Relaxed structures: P42/mnm SnO2(101) on R-3m Ba3V2O8(0001)

2 cells of SnO2(101) on 2 of Ba3V2O8(0001), with [10-1] along [1-210]; the film is strained by +4.8% and +0.3% in the plane and −1.9% along its normal. The learned potential PET-MAD placed the film on the substrate, for up to three pairs of terminations. DFT then relaxed up to 6 Å on each side of the interface, with the rest of the substrate held and the rest of the film rigid, and the same atoms of each slab alone.

The interface (18 Ba, 104 O, 28 Sn and 12 V atoms), relaxed in r2SCAN+rVV10:
162
Lattice="5.7508 0 0 0 9.9606 0 0 0 53.76" pbc="T T F"
Ba 2.881 4.979 7.319
Ba 0.006 9.959 7.319
O 2.853 0.064 7.767
O 4.268 2.442 7.777
O 1.503 2.477 7.781
O 5.729 5.044 7.767
O 1.392 7.423 7.777
O 4.378 7.457 7.781
V 2.876 1.658 8.368
V 0.001 6.638 8.368
O 2.874 4.974 9.785
O 5.75 9.954 9.785
Ba 0.001 3.327 9.858
Ba 2.877 8.307 9.858
O 2.877 1.642 10.081
O 0.001 6.622 10.081
V 0 0 11.496
V 2.875 4.98 11.496
O 0 1.615 12.062
O 1.476 4.173 12.062
O 4.274 4.173 12.062
O 2.875 6.596 12.062
O 1.399 9.153 12.062
O 4.352 9.153 12.062
Ba 2.875 1.66 12.637
Ba 0 6.64 12.637
Ba 0 3.32 14.268
Ba 2.875 8.3 14.268
O 1.399 0.808 14.842
O 4.352 0.808 14.842
O 2.875 3.365 14.842
O 1.476 5.788 14.842
O 4.274 5.788 14.842
O 0 8.345 14.842
V 0 0 15.426
V 2.875 4.98 15.426
O 0 3.32 16.871
O 2.875 8.3 16.871
Ba 2.875 1.66 17
Ba 0 6.64 17
O 0 0 17.129
O 2.875 4.98 17.129
V 0 3.32 18.574
V 2.875 8.3 18.574
O 1.399 2.512 19.158
O 4.352 2.512 19.158
O 0 4.936 19.158
O 1.476 7.493 19.158
O 4.274 7.493 19.158
O 2.875 9.916 19.158
Ba 0 0 19.732
Ba 2.875 4.98 19.732
Ba 2.875 1.66 21.363
Ba 0 6.64 21.363
O 0 1.705 21.938
O 1.399 4.128 21.938
O 4.352 4.128 21.938
O 2.875 6.685 21.938
O 1.476 9.108 21.938
O 4.274 9.108 21.938
V 0.001 3.32 22.506
V 2.876 8.3 22.507
O 2.866 1.439 24
O 0.041 6.39 23.968
Ba 2.882 5.08 24.13
Ba 5.712 0.142 24.165
O 5.749 3.233 24.205
O 2.899 8.205 24.207
V 2.842 1.658 25.709
V 0.025 6.633 25.664
O 2.96 3.308 26.111
O 0.055 8.272 26.079
O 4.376 5.917 26.343
O 4.154 0.813 26.4
O 1.387 1.045 26.351
O 1.39 5.882 26.376
Ba 5.742 3.423 26.734
Ba 2.903 8.244 26.734
O 4.374 3.051 29.207
O 1.434 3.561 29.226
O 4.315 8.077 29.227
O 1.505 8.585 29.204
Sn 3.061 4.39 30.007
Sn 0.191 7.248 30.006
Sn 0.185 2.217 30.106
Sn 3.063 9.42 30.107
O 4.793 0.55 30.741
O 1.917 1.127 30.74
O 4.78 5.532 30.679
O 1.905 6.104 30.68
O 0.413 3.038 31.927
O 3.289 3.615 31.873
O 0.416 8.024 31.873
O 3.289 8.599 31.927
Sn 2.108 2.062 32.615
Sn 4.966 4.612 32.587
Sn 2.091 7.026 32.587
Sn 4.984 9.576 32.615
O 0.92 0.537 33.374
O 3.795 1.14 33.373
O 0.908 5.518 33.364
O 3.783 6.119 33.364
O 2.24 3.021 34.427
O 5.111 3.637 34.425
O 2.24 8.001 34.427
O 5.111 8.617 34.425
Sn 3.917 2.086 35.201
Sn 1.043 4.576 35.202
Sn 3.917 7.066 35.201
Sn 1.043 9.557 35.202
O 2.724 0.535 35.979
O 5.594 1.148 35.975
O 2.724 5.516 35.979
O 5.594 6.128 35.975
O 4.038 3.021 37.033
O 1.159 3.637 37.031
O 4.038 8.001 37.033
O 1.159 8.617 37.031
Sn 5.715 2.086 37.806
Sn 2.841 4.576 37.808
Sn 5.715 7.066 37.806
Sn 2.841 9.557 37.808
O 4.522 0.535 38.585
O 1.641 1.148 38.581
O 4.522 5.516 38.585
O 1.641 6.128 38.581
O 0.086 3.021 39.639
O 2.957 3.637 39.637
O 0.086 8.001 39.639
O 2.957 8.617 39.637
Sn 1.762 2.086 40.412
Sn 4.638 4.576 40.414
Sn 1.762 7.066 40.412
Sn 4.638 9.557 40.414
O 0.57 0.535 41.19
O 3.439 1.148 41.187
O 0.57 5.516 41.19
O 3.439 6.128 41.187
O 1.894 3.031 42.24
O 4.767 3.634 42.241
O 1.894 8.011 42.24
O 4.767 8.614 42.241
Sn 3.577 2.119 43.019
Sn 0.704 4.541 43.02
Sn 3.577 7.1 43.019
Sn 0.704 9.522 43.02
O 2.389 0.549 43.696
O 5.265 1.134 43.693
O 2.389 5.529 43.696
O 5.265 6.114 43.693
O 3.765 3.028 44.91
O 0.89 3.632 44.911
O 3.765 8.008 44.91
O 0.89 8.612 44.911
Sn 5.485 1.891 45.558
Sn 2.608 4.767 45.56
Sn 5.485 6.871 45.558
Sn 2.608 9.747 45.56
O 4.229 0.536 46.394
O 1.355 1.144 46.393
O 4.229 5.516 46.394
O 1.355 6.124 46.393

The strained slab of P42/mnm SnO2(101) alone (56 O and 28 Sn atoms), relaxed in r2SCAN+rVV10:
84
Lattice="5.7508 0 0 0 9.9606 0 0 0 30.24" pbc="T T F"
O 4.346 3.026 6.541
O 1.47 3.638 6.541
O 4.346 8.007 6.541
O 1.47 8.618 6.541
Sn 0.216 2.281 7.371
Sn 3.092 4.383 7.37
Sn 0.216 7.262 7.371
Sn 3.091 9.363 7.37
O 4.799 0.539 8.019
O 1.923 1.144 8.019
O 4.799 5.521 8.02
O 1.923 6.124 8.02
O 0.42 3.041 9.231
O 3.295 3.623 9.23
O 0.42 8.021 9.231
O 3.295 8.603 9.23
Sn 2.11 2.052 9.912
Sn 4.985 4.611 9.912
Sn 2.11 7.033 9.912
Sn 4.985 9.592 9.912
O 0.923 0.541 10.686
O 3.798 1.142 10.685
O 0.923 5.521 10.685
O 3.798 6.122 10.684
O 2.248 3.024 11.74
O 5.119 3.64 11.738
O 2.248 8.004 11.74
O 5.119 8.62 11.738
Sn 3.925 2.089 12.514
Sn 1.05 4.579 12.515
Sn 3.925 7.069 12.514
Sn 1.05 9.56 12.515
O 2.732 0.538 13.292
O 5.601 1.151 13.288
O 2.732 5.519 13.292
O 5.601 6.132 13.288
O 4.046 3.024 14.346
O 1.166 3.64 14.344
O 4.046 8.004 14.346
O 1.166 8.62 14.344
Sn 5.723 2.089 15.119
Sn 2.848 4.579 15.121
Sn 5.723 7.069 15.119
Sn 2.848 9.56 15.121
O 4.53 0.538 15.898
O 1.649 1.151 15.894
O 4.53 5.519 15.898
O 1.649 6.132 15.894
O 0.093 3.024 16.952
O 2.964 3.64 16.95
O 0.093 8.004 16.952
O 2.964 8.62 16.95
Sn 1.77 2.089 17.725
Sn 4.646 4.579 17.727
Sn 1.77 7.069 17.725
Sn 4.646 9.56 17.727
O 0.577 0.538 18.503
O 3.446 1.151 18.5
O 0.577 5.519 18.503
O 3.446 6.132 18.5
O 1.902 3.034 19.553
O 4.774 3.637 19.554
O 1.902 8.014 19.553
O 4.774 8.617 19.554
Sn 3.585 2.123 20.332
Sn 0.711 4.544 20.333
Sn 3.585 7.103 20.332
Sn 0.711 9.525 20.333
O 2.397 0.552 21.009
O 5.273 1.137 21.006
O 2.397 5.532 21.009
O 5.273 6.117 21.006
O 3.773 3.031 22.223
O 0.898 3.635 22.224
O 3.773 8.012 22.223
O 0.898 8.615 22.224
Sn 5.492 1.894 22.871
Sn 2.615 4.77 22.873
Sn 5.492 6.875 22.871
Sn 2.615 9.75 22.873
O 4.237 0.539 23.706
O 1.362 1.147 23.706
O 4.237 5.519 23.706
O 1.362 6.128 23.706
